Relaxed structures: Pm-3m BaSnO3(100) on Pa-3 RuS2(100)

2 cells of BaSnO3(100) on 1 of RuS2(100), with [01-1] along [010]; the film is strained by −3.7% and −3.7% in the plane and +2.7% along its normal. The learned potential PET-MAD placed the film on the substrate, for up to three pairs of terminations. DFT then relaxed up to 6 Å on each side of the interface, with the rest of the substrate held and the rest of the film rigid, and the same atoms of each slab alone.

The interface (10 Ba, 30 O, 16 Ru, 32 S and 10 Sn atoms), relaxed in r2SCAN+rVV10:
98
Lattice="5.6178 0 0 0 5.6178 0 0 0 56" pbc="T T F"
S 4.988 0.564 6.912
S 3.441 3.375 6.916
Ru 5.586 2.696 7.614
Ru 2.845 5.503 7.615
S 2.179 2.099 8.119
S 0.631 4.908 8.12
S 4.995 2.156 9.683
S 3.435 4.965 9.687
Ru 2.824 2.804 10.327
Ru 5.607 5.613 10.326
S 2.17 0.631 10.968
S 0.641 3.44 10.966
S 4.989 0.629 12.51
S 3.438 3.438 12.51
Ru 2.809 0 13.139
Ru 0 2.809 13.139
S 2.18 2.18 13.767
S 0.629 4.989 13.767
S 4.989 2.18 15.319
S 3.438 4.989 15.319
Ru 0 0 15.948
Ru 2.809 2.809 15.948
S 2.18 0.629 16.576
S 0.629 3.438 16.576
S 4.989 0.629 18.128
S 3.438 3.438 18.128
Ru 2.809 0 18.757
Ru 0 2.809 18.757
S 2.18 2.18 19.385
S 0.629 4.989 19.385
S 4.989 2.18 20.937
S 3.438 4.989 20.937
Ru 0 0 21.566
Ru 2.809 2.809 21.566
S 2.18 0.629 22.194
S 0.629 3.438 22.194
S 4.981 0.628 23.733
S 3.444 3.434 23.734
Ru 5.616 2.797 24.369
Ru 2.81 5.603 24.368
S 2.185 2.176 25.013
S 0.622 4.986 25.01
S 4.982 2.094 26.56
S 3.442 4.9 26.563
Ru 2.816 2.701 27.121
Ru 5.607 5.513 27.112
S 2.131 0.594 27.655
S 0.67 3.405 27.661
O 3.84 2.354 29.618
O 4.531 5.161 29.653
Sn 2.811 0.595 30.092
Sn 5.559 3.403 30.09
O 1.2 1.837 30.328
O 1.554 4.646 30.329
Ba 0.026 0.53 32.188
O 2.982 0.574 32.173
Ba 2.726 3.342 32.187
O 5.387 3.374 32.172
O 1.465 2.035 34.242
O 1.286 4.843 34.239
Sn 2.799 0.541 34.305
Sn 5.569 3.349 34.305
O 4.297 1.833 34.381
O 4.071 4.642 34.377
O 2.779 0.535 36.42
Ba 5.588 0.535 36.42
Ba 2.779 3.344 36.42
O 5.588 3.344 36.42
Sn 2.779 0.535 38.537
O 1.375 1.939 38.537
O 4.184 1.939 38.537
Sn 5.588 3.344 38.537
O 1.375 4.748 38.537
O 4.184 4.748 38.537
O 2.779 0.535 40.654
Ba 5.588 0.535 40.654
Ba 2.779 3.344 40.654
O 5.588 3.344 40.654
Sn 2.779 0.535 42.772
O 1.375 1.939 42.772
O 4.184 1.939 42.772
Sn 5.588 3.344 42.772
O 1.375 4.748 42.772
O 4.184 4.748 42.772
O 2.779 0.534 44.883
Ba 5.587 0.534 44.864
Ba 2.778 3.343 44.864
O 5.588 3.343 44.883
Sn 2.78 0.533 47.007
O 1.375 1.937 46.989
O 4.185 1.937 46.99
Sn 5.589 3.342 47.007
O 1.376 4.746 46.99
O 4.184 4.746 46.989
Ba 5.59 0.535 49.022
Ba 2.782 3.344 49.022
O 2.78 0.532 49.091
O 5.589 3.341 49.091

The strained slab of Pm-3m BaSnO3(100) alone (10 Ba, 30 O and 10 Sn atoms), relaxed in r2SCAN+rVV10:
50
Lattice="5.6178 0 0 0 5.6178 0 0 0 33.6" pbc="T T F"
O 4.338 1.777 7.277
O 1.528 2.102 7.281
O 4.012 4.586 7.279
O 1.204 4.911 7.279
Sn 2.771 0.535 7.352
Sn 5.579 3.345 7.352
O 2.771 0.536 9.423
Ba 5.579 0.536 9.38
Ba 2.77 3.345 9.381
O 5.578 3.345 9.423
Sn 2.77 0.537 11.544
O 1.209 1.786 11.534
O 4.018 2.097 11.534
Sn 5.578 3.345 11.544
O 1.521 4.594 11.534
O 4.33 4.905 11.534
O 2.769 0.537 13.658
Ba 5.578 0.537 13.658
Ba 2.769 3.346 13.658
O 5.578 3.346 13.658
Sn 2.769 0.537 15.776
O 1.365 1.942 15.776
O 4.173 1.942 15.776
Sn 5.578 3.346 15.776
O 1.365 4.751 15.776
O 4.173 4.751 15.776
O 2.769 0.537 17.893
Ba 5.578 0.537 17.893
Ba 2.769 3.346 17.893
O 5.578 3.346 17.893
Sn 2.769 0.537 20.011
O 1.365 1.942 20.011
O 4.173 1.942 20.011
Sn 5.578 3.346 20.011
O 1.365 4.751 20.011
O 4.173 4.751 20.011
O 2.769 0.537 22.122
Ba 5.577 0.536 22.103
Ba 2.768 3.345 22.103
O 5.578 3.346 22.122
Sn 2.77 0.535 24.246
O 1.365 1.939 24.228
O 4.175 1.94 24.229
Sn 5.579 3.344 24.246
O 1.366 4.748 24.229
O 4.174 4.748 24.228
O 2.77 0.534 26.33
Ba 5.58 0.537 26.261
Ba 2.771 3.346 26.261
O 5.579 3.343 26.33

The interface (10 Ba, 30 O, 16 Ru, 32 S and 10 Sn atoms), relaxed in r2SCAN+rVV10:
98
Lattice="5.6178 0 0 0 5.6178 0 0 0 56" pbc="T T F"
S 4.988 0.564 6.544
S 3.441 3.375 6.549
Ru 5.586 2.696 7.246
Ru 2.845 5.503 7.248
S 2.179 2.099 7.751
S 0.631 4.908 7.753
S 4.995 2.156 9.316
S 3.435 4.965 9.319
Ru 2.824 2.804 9.959
Ru 5.607 5.613 9.959
S 2.17 0.631 10.6
S 0.641 3.44 10.598
S 4.989 0.629 12.143
S 3.438 3.438 12.143
Ru 2.809 0 12.771
Ru 0 2.809 12.771
S 2.18 2.18 13.4
S 0.629 4.989 13.4
S 4.989 2.18 14.951
S 3.438 4.989 14.951
Ru 0 0 15.58
Ru 2.809 2.809 15.58
S 2.18 0.629 16.209
S 0.629 3.438 16.209
S 4.989 0.629 17.76
S 3.438 3.438 17.76
Ru 2.809 0 18.389
Ru 0 2.809 18.389
S 2.18 2.18 19.018
S 0.629 4.989 19.018
S 4.989 2.18 20.569
S 3.438 4.989 20.569
Ru 0 0 21.198
Ru 2.809 2.809 21.198
S 2.18 0.629 21.827
S 0.629 3.438 21.827
S 4.981 0.631 23.368
S 3.445 3.441 23.368
Ru 5.616 2.805 24.008
Ru 2.809 5.614 24.008
S 2.179 2.172 24.649
S 0.627 4.981 24.651
S 4.982 2.119 26.208
S 3.438 4.928 26.209
Ru 2.769 2.717 26.73
Ru 0.032 5.525 26.731
S 2.157 0.609 27.373
S 0.644 3.416 27.375
O 2.776 2.612 30.36
Ba 5.558 2.577 30.414
Ba 2.768 5.385 30.419
O 5.551 5.421 30.358
O 3.978 1.011 32.489
O 1.176 1.373 32.477
Sn 2.759 2.598 32.456
O 4.347 3.82 32.487
O 1.53 4.181 32.48
Sn 5.566 5.407 32.456
O 2.756 2.6 34.59
Ba 5.567 2.599 34.616
Ba 2.757 5.408 34.617
O 5.569 5.409 34.59
O 1.353 1.195 36.707
O 4.162 1.195 36.707
Sn 2.758 2.599 36.707
O 1.353 4.004 36.707
O 4.162 4.004 36.707
Sn 5.567 5.408 36.707
O 2.758 2.599 38.824
Ba 5.567 2.599 38.824
Ba 2.758 5.408 38.824
O 5.567 5.408 38.824
O 1.353 1.195 40.942
O 4.162 1.195 40.942
Sn 2.758 2.599 40.942
O 1.353 4.004 40.942
O 4.162 4.004 40.942
Sn 5.567 5.408 40.942
O 2.758 2.599 43.059
Ba 5.567 2.599 43.059
Ba 2.758 5.408 43.059
O 5.567 5.408 43.059
O 1.355 1.193 45.171
O 4.163 1.193 45.17
Sn 2.759 2.598 45.164
O 1.354 4.002 45.17
O 4.164 4.002 45.171
Sn 5.568 5.407 45.164
O 2.759 2.597 47.274
Ba 5.567 2.597 47.325
Ba 2.758 5.406 47.325
O 5.568 5.406 47.274
Sn 2.76 2.597 49.343
Sn 5.569 5.406 49.343
O 1.357 1.191 49.4
O 4.162 1.189 49.397
O 1.353 3.998 49.397
O 4.166 4 49.4

The strained slab of Pm-3m BaSnO3(100) alone (10 Ba, 30 O and 10 Sn atoms), relaxed in r2SCAN+rVV10:
50
Lattice="5.6178 0 0 0 5.6178 0 0 0 33.6" pbc="T T F"
O 2.751 2.61 7.288
Ba 5.559 2.609 7.316
Ba 2.75 5.418 7.316
O 5.559 5.418 7.289
O 3.93 0.98 9.388
O 1.121 1.43 9.388
Sn 2.75 2.609 9.37
O 4.38 3.789 9.389
O 1.571 4.239 9.389
Sn 5.559 5.418 9.37
O 2.75 2.609 11.505
Ba 5.559 2.609 11.54
Ba 2.75 5.418 11.54
O 5.559 5.418 11.505
O 1.346 1.205 13.626
O 4.154 1.205 13.626
Sn 2.75 2.61 13.626
O 1.346 4.014 13.626
O 4.154 4.014 13.626
Sn 5.559 5.418 13.626
O 2.75 2.61 15.744
Ba 5.559 2.61 15.744
Ba 2.75 5.418 15.744
O 5.559 5.418 15.744
O 1.346 1.205 17.861
O 4.154 1.205 17.861
Sn 2.75 2.61 17.861
O 1.346 4.014 17.861
O 4.154 4.014 17.861
Sn 5.559 5.418 17.861
O 2.75 2.61 19.979
Ba 5.559 2.61 19.979
Ba 2.75 5.418 19.979
O 5.559 5.418 19.979
O 1.347 1.203 22.09
O 4.155 1.204 22.09
Sn 2.752 2.608 22.084
O 1.347 4.013 22.09
O 4.156 4.012 22.09
Sn 5.56 5.417 22.084
O 2.751 2.607 24.194
Ba 5.56 2.608 24.245
Ba 2.751 5.417 24.245
O 5.56 5.416 24.194
O 1.349 1.201 26.32
O 4.154 1.2 26.316
Sn 2.752 2.607 26.263
O 1.345 4.008 26.316
O 4.158 4.01 26.32
Sn 5.561 5.416 26.263
